Relaxed point defects in Rb2PdS (Cmcm)

Each is one defect in a periodic cell, named by the atoms that it adds and removes. Nearby atoms may have rearranged, and its site needn't be the most stable one. Unless it was free, the lattice is the bulk crystal's, which may come from another functional.

One Rb vacancy (Pd12Rb23S12, charge -1), relaxed in r2SCAN:
47
Lattice="9.8142 0 0 0 0 11.9774 4.9071 -11.2779 0" pbc="T T T"
Pd 9.946 -7.574 0.001
Rb 11.569 -10.211 1.496
Rb 8.13 -10.14 1.491
S 4.917 -9.537 1.496
Rb 3.764 -6.392 1.495
S 10.093 -5.739 1.492
Rb 1.777 -2.71 1.49
Rb 8.108 -2.723 1.495
S 4.933 -1.879 1.494
Pd 9.95 -7.578 2.976
Pd 4.912 -3.694 3.044
Pd 9.814 -0.066 3.019
Rb 8.025 -4.996 4.18
Rb 6.627 -8.462 4.265
S 9.786 -9.406 4.508
Rb 12.981 -8.585 4.469
Rb 11.505 -4.866 4.479
S 9.769 -1.918 4.522
Rb 3.137 -1.051 4.496
Rb 6.622 -1.087 4.529
S 4.854 -5.559 4.585
Pd 14.683 -11.273 5.99
Pd 9.781 -7.509 5.972
Pd 4.86 -3.686 6.02
Rb 11.493 -10.158 7.484
Rb 8.014 -10.119 7.48
S 4.857 -9.404 7.483
Rb 3.165 -6.416 7.481
Rb 6.612 -6.415 7.481
S 9.796 -5.674 7.484
Rb 8.042 -2.772 7.481
Rb 1.683 -2.681 7.482
S 4.864 -1.798 7.48
Pd 4.86 -3.685 8.948
Pd 14.683 -11.271 8.979
Pd 9.776 -7.52 8.988
S 4.86 -5.556 10.381
S 9.773 -1.917 10.447
Rb 6.62 -1.084 10.443
S 9.788 -9.412 10.461
Rb 12.986 -8.588 10.497
Rb 11.496 -4.865 10.486
Rb 3.138 -1.05 10.462
Rb 6.623 -8.457 10.702
Rb 8.027 -4.991 10.789
Pd 4.914 -3.689 11.916
Pd 9.816 -0.06 11.943

One S vacancy (Pd12Rb24S11, charge -2), loosely relaxed in r2SCAN:
47
Lattice="9.8142 0 0 0 0 11.9774 4.9071 -11.2779 0" pbc="T T T"
Pd 9.84 -7.548 -0.001
Pd 9.722 -0.114 0.083
Rb 7.937 -10.175 1.489
Rb 11.512 -10.196 1.501
Rb 3.275 -6.447 1.52
Rb 6.731 -6.209 1.493
S 9.941 -5.661 1.492
Rb 8.072 -2.697 1.495
Rb 1.657 -2.629 1.493
S 4.851 -1.873 1.498
Pd 9.743 -0.075 2.84
Pd 9.873 -7.538 2.994
Pd 4.87 -3.721 3.019
S 9.838 -9.417 4.497
Rb 13.041 -8.671 4.501
Rb 6.65 -8.607 4.511
S 4.882 -5.596 4.53
Rb 8.097 -4.873 4.529
Rb 11.519 -4.834 4.479
Rb 3.169 -1.055 4.477
Rb 6.649 -1.089 4.461
S 9.812 -1.889 4.563
Pd 4.914 -11.274 5.993
Pd 9.827 -7.546 5.992
Pd 4.903 -3.717 6.009
Rb 8.072 -10.187 7.508
Rb 11.509 -10.2 7.482
S 4.871 -9.407 7.501
Rb 3.2 -6.433 7.489
Rb 6.637 -6.426 7.493
S 9.842 -5.677 7.49
Rb 1.725 -2.695 7.487
Rb 8.102 -2.669 7.496
S 4.903 -1.832 7.487
Pd 9.822 -7.545 8.991
Pd 4.91 -3.727 8.969
Pd 9.799 -0.001 8.999
Rb 8.102 -4.865 10.435
S 9.845 -1.959 10.352
S 9.791 -9.428 10.479
Rb 12.996 -8.665 10.476
Rb 6.606 -8.612 10.478
S 4.898 -5.598 10.456
Rb 11.525 -4.857 10.514
Rb 3.173 -1.076 10.504
Rb 6.662 -1.077 10.515
Pd 4.872 -3.718 11.956

One S vacancy (Pd12Rb24S11, charge -4), loosely relaxed in r2SCAN:
47
Lattice="9.8142 0 0 0 0 11.9774 4.9071 -11.2779 0" pbc="T T T"
Pd 9.859 -7.508 -0.001
Pd 9.77 -0.086 0.087
Rb 8.013 -10.16 1.513
Rb 11.556 -10.201 1.474
Rb 3.273 -6.417 1.52
Rb 6.74 -6.185 1.497
S 9.917 -5.61 1.498
Rb 8.081 -2.65 1.477
Rb 1.656 -2.626 1.495
S 4.845 -1.922 1.505
Pd 9.752 -0.056 2.845
Pd 9.887 -7.513 2.993
Pd 4.849 -3.741 3.055
S 9.79 -9.413 4.496
Rb 12.975 -8.684 4.522
Rb 6.593 -8.644 4.482
Rb 11.516 -4.86 4.489
Rb 8.087 -4.85 4.521
Rb 3.136 -1.068 4.477
Rb 6.63 -1.073 4.452
S 4.905 -5.625 4.57
S 9.778 -1.935 4.576
Pd 9.818 -7.527 5.984
Pd 4.895 -3.721 6.029
Pd 0.01 -0.01 5.987
Rb 8.114 -10.187 7.502
Rb 11.563 -10.191 7.495
S 4.945 -9.414 7.508
Rb 6.663 -6.458 7.488
Rb 3.226 -6.427 7.504
S 9.852 -5.634 7.467
Rb 1.71 -2.678 7.482
Rb 8.084 -2.668 7.481
S 4.879 -1.818 7.497
Pd 9.872 -7.514 8.971
Pd 4.882 -3.735 8.968
Pd 9.803 -0.018 9.019
S 9.785 -2.025 10.336
S 4.913 -5.639 10.431
Rb 8.088 -4.869 10.428
S 9.8 -9.394 10.468
Rb 13.007 -8.686 10.494
Rb 6.613 -8.624 10.489
Rb 11.527 -4.858 10.508
Rb 3.122 -1.08 10.524
Rb 6.631 -1.083 10.475
Pd 4.864 -3.743 11.935

One S vacancy (Pd12Rb24S11, charge -1, atomic moments summing to 0.6 μB), relaxed in r2SCAN:
47
Lattice="9.8142 0 0 0 0 11.9774 4.9071 -11.2779 0" pbc="T T T"
Pd 9.844 -7.533 0.001
Pd 9.734 -0.089 0.097
Rb 7.945 -10.179 1.489
Rb 11.503 -10.194 1.505
Rb 3.263 -6.446 1.505
Rb 6.72 -6.218 1.496
S 9.917 -5.656 1.493
Rb 8.078 -2.678 1.491
Rb 1.668 -2.632 1.494
S 4.865 -1.894 1.5
Pd 9.738 -0.075 2.851
Pd 9.853 -7.524 2.994
Pd 4.884 -3.741 3.015
S 9.822 -9.397 4.493
Rb 13.03 -8.663 4.488
Rb 6.631 -8.62 4.507
S 4.906 -5.614 4.517
Rb 8.114 -4.856 4.521
Rb 11.536 -4.838 4.479
Rb 3.175 -1.074 4.471
Rb 6.64 -1.088 4.466
S 9.812 -1.88 4.555
Pd 4.905 -11.27 5.991
Pd 9.823 -7.535 5.989
Pd 4.906 -3.742 6.003
Rb 8.08 -10.201 7.497
Rb 11.509 -10.2 7.484
S 4.883 -9.406 7.496
Rb 3.188 -6.43 7.489
Rb 6.621 -6.428 7.491
S 9.821 -5.673 7.488
Rb 1.718 -2.688 7.486
Rb 8.103 -2.665 7.49
S 4.906 -1.867 7.488
Pd 14.713 -11.273 8.994
Pd 9.816 -7.536 8.986
Pd 4.909 -3.747 8.976
S 9.827 -1.92 10.389
S 9.798 -9.403 10.481
Rb 13.008 -8.664 10.488
Rb 6.61 -8.621 10.48
S 4.912 -5.614 10.465
Rb 8.116 -4.857 10.452
Rb 11.537 -4.849 10.505
Rb 3.178 -1.085 10.504
Rb 6.649 -1.084 10.512
Pd 4.879 -3.737 11.961

One S vacancy (Pd12Rb24S11, charge -3, atomic moments summing to 0.6 μB), loosely relaxed in r2SCAN:
47
Lattice="9.8142 0 0 0 0 11.9774 4.9071 -11.2779 0" pbc="T T T"
Pd 9.756 -0.087 0.087
Rb 7.986 -10.163 1.5
Rb 11.54 -10.197 1.485
Rb 3.28 -6.425 1.519
Rb 6.742 -6.199 1.492
S 9.933 -5.635 1.495
Rb 8.082 -2.663 1.476
Rb 1.657 -2.626 1.494
S 4.847 -1.902 1.502
Pd 9.756 -0.065 2.843
Pd 9.877 -7.524 2.993
Pd 4.865 -3.732 3.041
S 9.804 -9.416 4.493
Rb 12.998 -8.672 4.519
Rb 6.61 -8.628 4.489
Rb 8.096 -4.86 4.52
Rb 11.521 -4.845 4.489
Rb 3.142 -1.065 4.476
Rb 6.631 -1.086 4.456
S 4.898 -5.609 4.556
S 9.786 -1.917 4.573
Pd 9.825 -7.537 5.983
Pd 4.898 -3.717 6.023
Pd 9.812 -0.003 5.99
Rb 8.093 -10.183 7.499
Rb 11.535 -10.2 7.489
S 4.907 -9.417 7.51
Rb 3.22 -6.432 7.503
Rb 6.658 -6.444 7.483
S 9.857 -5.658 7.476
Rb 1.71 -2.685 7.483
Rb 8.087 -2.669 7.485
S 4.883 -1.82 7.495
Pd 9.852 -7.532 8.977
Pd 4.898 -3.728 8.967
Pd 9.797 -0.013 9.018
S 9.804 -2.004 10.344
S 4.909 -5.617 10.439
Rb 8.099 -4.872 10.432
S 9.8 -9.409 10.472
Rb 13.008 -8.678 10.491
Rb 6.614 -8.612 10.486
Rb 11.53 -4.859 10.513
Rb 3.132 -1.077 10.519
Rb 6.635 -1.086 10.498
Pd 4.869 -3.73 11.942
Pd 9.854 -7.528 11.976

One interstitial Rb atom (Pd12Rb25S12, charge +1), relaxed in r2SCAN:
49
Lattice="9.8142 0 0 0 0 11.9774 4.9071 -11.2779 0" pbc="T T T"
Rb 12.045 -8.121 0.712
Rb 8.029 -2.853 1.447
Rb 1.551 -2.479 1.428
Rb 8.217 -10.191 1.463
S 4.993 -9.498 1.548
Rb 6.534 -6.493 1.5
S 9.75 -5.691 1.483
S 4.813 -2.029 1.456
Rb 3.282 -5.439 1.738
Rb 11.73 -10.912 1.983
Pd 9.842 -7.536 2.998
Pd 0.07 -0.057 3.042
Pd 5.095 -3.578 3.218
S 9.906 -9.415 4.456
Rb 6.706 -8.64 4.464
Rb 13.093 -8.556 4.47
Rb 8.127 -4.918 4.497
S 9.826 -1.966 4.47
Rb 3.193 -1.068 4.495
S 4.965 -5.598 4.578
Rb 11.497 -4.84 4.625
Rb 6.695 -1.217 4.838
Pd 9.845 -0.077 5.929
Pd 9.853 -7.558 5.968
Pd 4.912 -3.746 6.078
S 4.968 -9.461 7.334
Rb 11.505 -10.202 7.36
Rb 3.204 -6.359 7.404
S 9.817 -5.671 7.442
Rb 8.109 -10.184 7.499
Rb 6.643 -6.482 7.487
Rb 1.728 -2.644 7.479
Rb 8.126 -2.74 7.559
S 4.913 -1.884 7.568
Pd 9.817 -7.516 8.939
Pd 9.827 -0.034 8.887
Pd 4.844 -3.799 8.981
Rb 13.077 -8.691 9.861
S 9.781 -9.362 10.447
Rb 7.951 -4.817 10.387
Rb 11.418 -4.828 10.409
S 9.748 -1.837 10.449
Rb 6.565 -8.654 10.495
S 4.776 -5.714 10.458
Rb 3.15 -1.081 10.46
Rb 6.591 -1.005 10.454
Pd 9.375 -7.395 11.812
Pd 4.924 -3.719 11.805
Pd 14.611 -11.23 11.923

One interstitial Pd atom (Pd13Rb24S12, charge -2), loosely relaxed in r2SCAN:
49
Lattice="9.8142 0 0 0 0 11.9774 4.9071 -11.2779 0" pbc="T T T"
Rb 8.854 -10.007 1.436
Pd 4.908 -9.02 1.386
Rb 3.12 -6.134 1.449
Rb 1.92 -2.78 1.399
Rb 8.223 -2.695 1.435
Rb 6.508 -6.197 1.475
S 9.718 -5.609 1.469
S 5.072 -1.899 1.471
S 6.11 -11.017 1.594
Rb 12.082 -10.372 1.554
Pd 9.799 -7.398 3.033
Pd 4.895 -3.641 3.068
Pd 9.806 -0.495 3.371
Rb 6.535 -8.725 4.26
Rb 3.027 -0.998 4.403
S 9.806 -9.312 4.515
Rb 12.974 -8.451 4.452
Rb 7.942 -4.883 4.481
Rb 11.368 -4.764 4.492
S 4.74 -5.489 4.588
Rb 6.469 -1.035 4.554
S 9.477 -2.108 4.99
Pd 9.711 -7.445 5.977
Pd 4.71 -3.612 6.019
Pd 14.499 -11.26 6.118
Rb 7.968 -10.07 7.447
Rb 6.462 -6.42 7.432
Rb 11.437 -10.103 7.458
S 4.796 -9.307 7.475
Rb 3.036 -6.369 7.457
S 9.653 -5.582 7.457
Rb 1.562 -2.642 7.506
S 4.684 -1.681 7.463
Rb 7.786 -2.762 7.555
Pd 14.535 -11.232 8.903
Pd 9.713 -7.438 8.93
Pd 4.722 -3.608 8.9
S 9.584 -2.029 10.148
S 4.788 -5.482 10.322
S 9.785 -9.307 10.382
Rb 11.404 -4.799 10.408
Rb 6.499 -0.983 10.413
Rb 12.972 -8.485 10.468
Rb 7.98 -4.866 10.456
Rb 3.023 -0.945 10.523
Rb 6.547 -8.576 10.57
Pd 9.827 -0.231 11.649
Pd 4.924 -3.629 11.836
Pd 9.811 -7.392 11.871

One interstitial Pd atom (Pd13Rb24S12, charge -4), loosely relaxed in r2SCAN:
49
Lattice="9.8142 0 0 0 0 11.9774 4.9071 -11.2779 0" pbc="T T T"
S 1.115 -0.284 1.275
Rb 6.649 -6.258 1.438
Rb 8.485 -2.446 1.365
Rb 11.785 -10.106 1.507
Rb 8.506 -9.883 1.526
Pd 5.009 -9.299 1.479
Rb 3.284 -6.331 1.511
S 9.854 -5.611 1.465
S 5.202 -1.869 1.498
Rb 2.142 -3.047 1.588
Pd 9.905 -7.39 3.048
Pd 5.042 -3.65 3.062
Pd 0.058 -0.036 3.384
Rb 3.082 -0.95 4.323
Rb 8.044 -4.791 4.418
S 9.885 -9.33 4.516
Rb 6.645 -8.537 4.498
Rb 13.08 -8.523 4.467
Rb 6.626 -0.988 4.476
S 4.857 -5.496 4.576
Rb 11.445 -4.812 4.603
S 9.733 -2.033 4.788
Pd 9.783 -7.448 5.979
Pd 4.811 -3.596 6.003
Pd 14.62 -11.232 6.061
S 4.837 -9.236 7.425
Rb 3.144 -6.361 7.448
S 9.748 -5.553 7.434
S 4.777 -1.685 7.443
Rb 8.014 -10.112 7.469
Rb 11.485 -10.096 7.489
Rb 6.55 -6.342 7.456
Rb 1.63 -2.613 7.486
Rb 7.956 -2.639 7.459
Pd 14.547 -11.225 8.799
Pd 9.686 -7.419 8.913
Pd 4.771 -3.608 8.903
S 9.601 -2.04 10.102
S 9.606 -9.291 10.394
Rb 12.774 -8.393 10.375
S 4.816 -5.471 10.37
Rb 8.001 -4.783 10.448
Rb 11.404 -4.801 10.373
Rb 6.407 -0.98 10.426
Rb 6.394 -8.576 10.489
Rb 2.838 -0.912 10.613
Pd 14.287 -11.118 11.448
Pd 9.765 -7.394 11.879
Pd 4.969 -3.629 11.886

One interstitial Pd atom (Pd13Rb24S12, charge -1, atomic moments summing to 0.7 μB), loosely relaxed in r2SCAN:
49
Lattice="9.8142 0 0 0 0 11.9774 4.9071 -11.2779 0" pbc="T T T"
Pd 4.804 -8.782 1.312
Rb 8.7 -10.044 1.426
Rb 8.124 -2.697 1.43
Rb 1.798 -2.64 1.431
Rb 11.945 -10.295 1.511
Rb 6.579 -6.163 1.47
Rb 3.094 -6.028 1.474
S 9.757 -5.594 1.461
S 4.984 -1.866 1.47
S 5.81 -10.748 1.672
Pd 9.828 -7.425 2.99
Pd 4.88 -3.645 3.039
Pd 9.737 -0.493 3.4
Rb 6.568 -8.673 4.314
Rb 3.027 -1.017 4.449
S 9.819 -9.33 4.471
Rb 12.99 -8.52 4.461
S 4.793 -5.528 4.535
Rb 7.976 -4.899 4.491
Rb 11.415 -4.801 4.509
Rb 6.483 -1.07 4.544
S 9.548 -2.121 4.99
Pd 9.742 -7.485 5.957
Pd 4.747 -3.658 5.992
Pd 9.65 -0.005 6.146
Rb 7.994 -10.101 7.445
Rb 11.453 -10.139 7.446
Rb 3.071 -6.376 7.438
Rb 6.493 -6.413 7.438
S 4.721 -1.742 7.445
S 4.821 -9.322 7.485
S 9.687 -5.639 7.458
Rb 1.607 -2.692 7.531
Rb 7.821 -2.779 7.568
Pd 14.573 -11.243 8.923
Pd 9.734 -7.482 8.939
Pd 4.752 -3.643 8.909
S 9.622 -2.021 10.189
S 9.801 -9.332 10.411
Rb 12.94 -8.474 10.387
S 4.815 -5.499 10.363
Rb 8.005 -4.887 10.438
Rb 11.434 -4.82 10.418
Rb 6.519 -1.012 10.41
Rb 6.571 -8.591 10.517
Rb 3.062 -0.992 10.458
Pd 9.849 -0.232 11.691
Pd 9.824 -7.42 11.901
Pd 4.896 -3.631 11.864

One interstitial Pd atom (Pd13Rb24S12, charge -3, atomic moments summing to 0.6 μB), relaxed in r2SCAN:
49
Lattice="9.8142 0 0 0 0 11.9774 4.9071 -11.2779 0" pbc="T T T"
S 1.126 -0.256 1.282
Rb 6.641 -6.244 1.447
Rb 8.481 -2.441 1.375
Rb 11.785 -10.123 1.477
Rb 8.501 -9.894 1.515
Pd 5.016 -9.3 1.472
Rb 3.248 -6.309 1.509
S 9.841 -5.596 1.469
S 5.195 -1.875 1.497
Rb 2.137 -3.038 1.618
Pd 9.903 -7.385 3.041
Pd 5.055 -3.658 3.061
Pd 0.062 -0.06 3.375
Rb 3.088 -0.952 4.329
Rb 8.047 -4.787 4.411
S 9.867 -9.311 4.514
Rb 6.639 -8.541 4.48
Rb 13.061 -8.528 4.462
Rb 6.621 -0.987 4.475
S 4.87 -5.506 4.574
Rb 11.488 -4.812 4.603
S 9.724 -2.023 4.798
Pd 9.773 -7.444 5.98
Pd 4.81 -3.609 5.996
Pd 14.605 -11.231 6.057
S 4.833 -9.255 7.421
S 9.732 -5.565 7.446
Rb 7.909 -2.665 7.435
S 4.767 -1.7 7.432
Rb 7.984 -10.118 7.473
Rb 11.481 -10.103 7.483
Rb 3.119 -6.364 7.451
Rb 6.554 -6.35 7.464
Rb 1.645 -2.607 7.489
Pd 14.527 -11.214 8.796
Pd 9.691 -7.419 8.927
Pd 4.762 -3.608 8.901
S 9.603 -2.009 10.085
S 9.643 -9.284 10.404
Rb 12.817 -8.391 10.387
S 4.808 -5.467 10.359
Rb 11.428 -4.771 10.401
Rb 6.418 -0.988 10.41
Rb 6.425 -8.564 10.49
Rb 7.978 -4.784 10.465
Rb 2.866 -0.936 10.626
Pd 14.329 -11.134 11.446
Pd 9.781 -7.378 11.882
Pd 4.969 -3.639 11.889

One interstitial S atom (Pd12Rb24S13, charge -2), loosely relaxed in r2SCAN:
49
Lattice="9.8142 0 0 0 0 11.9774 4.9071 -11.2779 0" pbc="T T T"
Rb 7.265 -3.214 0.955
S 3.309 -4.008 1.231
Rb 8.102 -10.182 1.516
Rb 11.605 -10.046 1.527
S 4.929 -9.503 1.535
S 9.362 -5.822 1.483
Rb 10.481 -2.669 1.588
Rb 12.534 -6.872 1.707
Rb 6.244 -6.536 1.666
S 5.183 -1.34 1.974
Pd 9.629 -7.531 3.096
Pd 4.961 -11.226 3.15
Pd 5.004 -3.56 3.173
Rb 11.718 -4.678 4.269
Rb 8.172 -4.697 4.447
Rb 6.735 -8.659 4.479
Rb 3.321 -1.058 4.544
S 9.923 -9.332 4.624
Rb 13.125 -8.629 4.636
S 5.008 -5.61 4.562
Rb 6.828 -0.966 4.615
S 9.962 -1.835 4.675
Pd 9.994 -7.441 6.023
Pd 5.062 -3.664 5.991
Pd 5.068 -11.233 6.083
Rb 6.918 -6.562 7.144
Rb 3.328 -6.372 7.327
Rb 11.662 -10.153 7.522
S 5.038 -9.36 7.516
S 10.015 -5.581 7.493
Rb 8.239 -2.667 7.487
S 5.075 -1.792 7.544
Rb 8.209 -10.253 7.616
Rb 1.921 -2.644 7.597
Pd 5.189 -3.779 8.812
Pd 9.982 -7.532 8.946
Pd 4.958 -11.248 8.988
S 5.351 -5.972 9.72
Rb 8.238 -4.98 10.281
S 9.959 -9.409 10.435
Rb 13.136 -8.473 10.45
S 9.811 -1.859 10.422
Rb 6.763 -8.721 10.532
Rb 6.685 -0.956 10.463
Rb 11.482 -4.909 10.556
Rb 3.354 -1.588 11.069
Pd 4.65 -4.813 11.515
Pd 14.688 -11.253 11.923
Pd 9.698 -7.581 11.922

One interstitial S atom (Pd12Rb24S13, charge -4), loosely relaxed in r2SCAN:
49
Lattice="9.8142 0 0 0 0 11.9774 4.9071 -11.2779 0" pbc="T T T"
Pd 9.863 -7.552 0.013
S 6.007 -4.309 0.862
Rb 3.649 -6.35 1.287
Rb 8.2 -10.213 1.508
Rb 11.676 -10.049 1.537
S 5.03 -9.466 1.509
S 10.177 -5.792 1.597
Rb 2.298 -2.673 1.571
Rb 8.465 -2.621 1.597
Rb 7.102 -6.87 1.865
S 5.196 -1.325 2.205
Pd 0.149 -0.022 3.033
Pd 5.169 -3.631 3.132
Pd 10.04 -7.555 3.175
Rb 13.078 -8.628 4.428
Rb 11.624 -4.8 4.411
S 4.936 -5.738 4.475
Rb 8.073 -4.747 4.457
S 9.912 -1.916 4.537
Rb 6.648 -8.734 4.616
S 9.872 -9.373 4.707
Rb 3.262 -0.997 4.676
Rb 6.765 -0.961 4.789
Pd 4.859 -3.738 5.873
Pd 9.827 -0.037 5.999
Pd 9.721 -7.482 6.113
Rb 2.972 -6.522 7.252
Rb 6.467 -6.503 7.314
S 4.807 -9.423 7.421
S 4.831 -1.83 7.447
S 9.614 -5.597 7.549
Rb 1.627 -2.766 7.484
Rb 8.03 -10.182 7.562
Rb 7.936 -2.708 7.602
Rb 11.426 -10.26 7.671
Pd 4.651 -3.913 8.618
Pd 14.524 -11.275 8.937
Pd 9.658 -7.544 9.014
S 4.584 -6.05 9.829
Rb 2.827 -1.061 10.266
Rb 7.665 -4.948 10.372
S 9.464 -1.845 10.432
S 9.689 -9.423 10.494
Rb 12.863 -8.687 10.475
Rb 6.48 -8.626 10.482
Rb 11.186 -4.912 10.481
Rb 6.212 -1.407 10.977
Pd 4.268 -3.861 11.247
Pd 9.772 -0.014 11.957

One interstitial S atom (Pd12Rb24S13, charge -1, atomic moments summing to 0.8 μB), relaxed in r2SCAN:
49
Lattice="9.8142 0 0 0 0 11.9774 4.9071 -11.2779 0" pbc="T T T"
S 3.627 -4.155 1.244
Rb 7.426 -2.963 1.185
Rb 11.513 -10.168 1.504
Rb 8.062 -10.13 1.515
S 4.87 -9.48 1.54
S 9.426 -5.745 1.48
Rb 12.5 -6.947 1.622
Rb 10.836 -2.627 1.602
Rb 6.259 -6.486 1.663
S 4.952 -1.35 2.108
Pd 14.7 -11.264 3.101
Pd 9.638 -7.503 3.075
Pd 4.86 -3.54 3.215
Rb 11.671 -4.741 4.3
Rb 6.712 -8.682 4.475
Rb 8.192 -4.726 4.454
S 9.913 -9.288 4.612
Rb 13.133 -8.636 4.571
S 5.012 -5.566 4.57
S 9.892 -1.868 4.616
Rb 6.779 -0.919 4.629
Rb 3.232 -0.944 4.683
Pd 9.989 -7.429 6.037
Pd 5.106 -3.645 5.971
Pd 5.024 -11.27 6.055
Rb 6.937 -6.596 7.127
Rb 3.283 -6.427 7.26
Rb 11.635 -10.109 7.491
S 5.028 -9.41 7.493
S 10.003 -5.586 7.544
Rb 8.257 -2.702 7.486
S 5.081 -1.79 7.489
Rb 1.904 -2.664 7.618
Rb 8.199 -10.249 7.689
Pd 5.161 -3.786 8.74
Pd 9.966 -7.531 8.985
Pd 0.073 0 8.998
S 5.284 -5.985 9.575
Rb 13.151 -8.527 10.399
Rb 8.182 -4.957 10.351
Rb 6.715 -0.999 10.358
S 9.947 -9.417 10.473
Rb 6.739 -8.691 10.522
S 9.851 -1.867 10.47
Rb 11.52 -4.933 10.582
Rb 3.405 -1.572 11.045
Pd 4.795 -4.772 11.395
Pd 9.685 -7.568 11.948
Pd 9.748 0 11.969

One interstitial S atom (Pd12Rb24S13, charge -3, atomic moments summing to 0.7 μB), relaxed in r2SCAN:
49
Lattice="9.8142 0 0 0 0 11.9774 4.9071 -11.2779 0" pbc="T T T"
Pd 9.873 -7.547 0.026
S 6.048 -4.339 0.885
Rb 3.648 -6.356 1.309
Rb 8.185 -10.184 1.521
Rb 11.642 -10.057 1.536
S 5.016 -9.482 1.511
Rb 2.218 -2.687 1.527
S 10.185 -5.772 1.589
Rb 8.465 -2.623 1.608
Rb 7.096 -6.867 1.895
S 5.086 -1.331 2.149
Pd 5.134 -3.626 3.105
Pd 0.137 -0.015 3.051
Pd 10.038 -7.539 3.161
Rb 13.051 -8.616 4.422
Rb 11.629 -4.79 4.421
S 4.944 -5.718 4.472
Rb 8.082 -4.745 4.45
S 9.902 -1.911 4.544
S 9.849 -9.358 4.682
Rb 6.634 -8.735 4.652
Rb 3.234 -0.995 4.657
Rb 6.724 -0.993 4.73
Pd 4.857 -3.731 5.862
Pd 9.801 -0.05 6.011
Pd 9.717 -7.478 6.09
Rb 2.963 -6.538 7.228
Rb 6.475 -6.486 7.312
S 4.808 -9.448 7.447
S 4.808 -1.835 7.442
S 9.624 -5.605 7.534
Rb 1.62 -2.759 7.512
Rb 11.435 -10.258 7.645
Rb 8.018 -10.197 7.563
Rb 7.927 -2.698 7.608
Pd 4.654 -3.892 8.621
Pd 9.641 -7.546 9.002
Pd 9.66 -0.017 8.959
S 4.58 -6.015 9.819
Rb 2.92 -1.039 10.338
Rb 7.714 -4.98 10.393
S 9.558 -1.865 10.447
S 9.676 -9.401 10.504
Rb 12.858 -8.695 10.469
Rb 6.48 -8.58 10.491
Rb 11.229 -4.928 10.455
Rb 6.28 -1.425 10.978
Pd 4.337 -3.89 11.269
Pd 9.782 -0.016 11.956

Rb in place of one Pd atom (Pd11Rb25S12, charge +1), loosely relaxed in r2SCAN:
48
Lattice="9.8142 0 0 0 0 11.9774 4.9071 -11.2779 0" pbc="T T T"
Pd 9.813 -7.545 0.02
Rb 9.067 -0.001 0.005
S 4.921 -1.836 1.45
Rb 3.217 -6.356 1.525
Rb 6.632 -6.37 1.528
S 9.831 -5.67 1.5
Rb 1.762 -2.756 1.495
Rb 8.062 -10.135 1.555
Rb 7.976 -2.917 1.631
Rb 11.394 -10.007 1.67
S 4.959 -9.116 1.868
Pd 9.796 -7.495 3.028
Pd 4.905 -3.691 2.977
Pd 4.937 -11.193 3.09
S 9.809 -1.834 4.432
S 9.8 -9.397 4.503
S 4.911 -5.551 4.482
Rb 11.522 -4.863 4.474
Rb 3.199 -1.07 4.488
Rb 6.615 -1.06 4.497
Rb 13.005 -8.552 4.606
Rb 6.643 -8.537 4.627
Rb 8.116 -4.907 4.563
Pd 9.826 -7.547 5.997
Pd 4.918 -3.727 5.98
Pd 0 0 5.989
Rb 3.208 -6.372 7.412
Rb 1.733 -2.737 7.353
Rb 8.096 -2.73 7.371
Rb 8.106 -10.207 7.483
Rb 11.523 -10.214 7.484
S 4.906 -9.445 7.548
Rb 6.614 -6.409 7.505
S 9.822 -5.724 7.496
S 4.895 -1.879 7.475
Pd 4.885 -3.781 8.949
Pd 9.84 -0.086 8.89
Pd 9.811 -7.585 8.998
S 9.855 -2.162 10.113
Rb 12.873 -8.363 10.348
Rb 6.488 -1.272 10.311
Rb 3.155 -1.143 10.414
S 9.813 -9.44 10.525
Rb 6.662 -8.517 10.477
S 4.913 -5.607 10.477
Rb 8.122 -4.923 10.452
Rb 11.537 -4.905 10.454
Pd 4.904 -3.734 11.96

Rb in place of one Pd atom (Pd11Rb25S12, charge -1), loosely relaxed in r2SCAN:
48
Lattice="9.8142 0 0 0 0 11.9774 4.9071 -11.2779 0" pbc="T T T"
Pd 9.792 -7.517 0.007
Rb 3.195 -6.371 1.517
Rb 6.62 -6.378 1.517
S 9.804 -5.665 1.52
S 4.949 -1.894 1.495
Rb 8.139 -10.096 1.562
Rb 11.548 -10.072 1.586
Rb 1.854 -2.838 1.63
Rb 8.052 -2.817 1.614
S 4.929 -9.069 1.999
Pd 9.811 -7.511 3.03
Pd 4.946 -3.738 3.022
Pd 4.921 -11.178 3.198
S 9.818 -9.418 4.51
S 4.918 -5.591 4.533
Rb 8.113 -4.914 4.508
Rb 11.524 -4.911 4.506
S 9.794 -1.904 4.486
Rb 3.17 -1.049 4.463
Rb 6.617 -1.048 4.472
Rb 12.996 -8.544 4.647
Rb 6.657 -8.55 4.651
Pd 9.829 -7.554 5.986
Pd 4.896 -3.727 5.99
Pd 0.001 -0.001 5.987
Rb 1.729 -2.737 7.327
Rb 8.069 -2.731 7.327
S 9.807 -5.689 7.442
Rb 8.103 -10.23 7.503
Rb 11.555 -10.231 7.509
S 4.928 -9.376 7.488
Rb 3.201 -6.369 7.465
Rb 6.611 -6.37 7.472
S 4.906 -1.862 7.465
Pd 9.807 -0.102 8.776
Pd 4.912 -3.77 8.945
Pd 9.771 -7.542 8.954
S 9.801 -2.211 9.972
Rb 12.858 -8.442 10.336
Rb 6.661 -8.466 10.37
Rb 3.177 -1.208 10.39
Rb 6.588 -1.188 10.411
S 9.763 -9.387 10.48
S 4.918 -5.615 10.456
Rb 8.103 -4.898 10.461
Rb 11.527 -4.91 10.453
Pd 4.926 -3.764 11.968
Rb 0.004 -0.003 11.976
